Relaxed crystal structures

Bi4Te3 (R-3m), relaxed in r2SCAN+D4:
{"group": "R-3m", "cell": {"a": 4.388, "c": 45.365}, "sites": [["Te", "3a", 0, 0, 0], ["Bi", "6c", 0, 0, 0.3784], ["Te", "6c", 0, 0, 0.2502], ["Bi", "6c", 0, 0, 0.1481]]}

Bi2Sb2Te3Se3 (R-3m), relaxed in r2SCAN+D4:
{"group": "R-3m", "cell": {"a": 4.218, "c": 60.738}, "sites": [["Se", "3a", 0, 0, 0], ["Bi", "6c", 0, 0, 0.302], ["Se", "6c", 0, 0, 0.3896], ["Te", "6c", 0, 0, 0.1052], ["Sb", "6c", 0, 0, 0.1998], ["Te", "3b", 0, 0, 0.5]]}

Bi2TeSe2 (R-3m), relaxed in r2SCAN+D4:
{"group": "R-3m", "cell": {"a": 4.23, "c": 60.574}, "sites": [["Se", "3a", 0, 0, 0], ["Bi", "6c", 0, 0, 0.3019], ["Se", "6c", 0, 0, 0.3897], ["Te", "6c", 0, 0, 0.106], ["Bi", "6c", 0, 0, 0.1979], ["Se", "3b", 0, 0, 0.5]]}
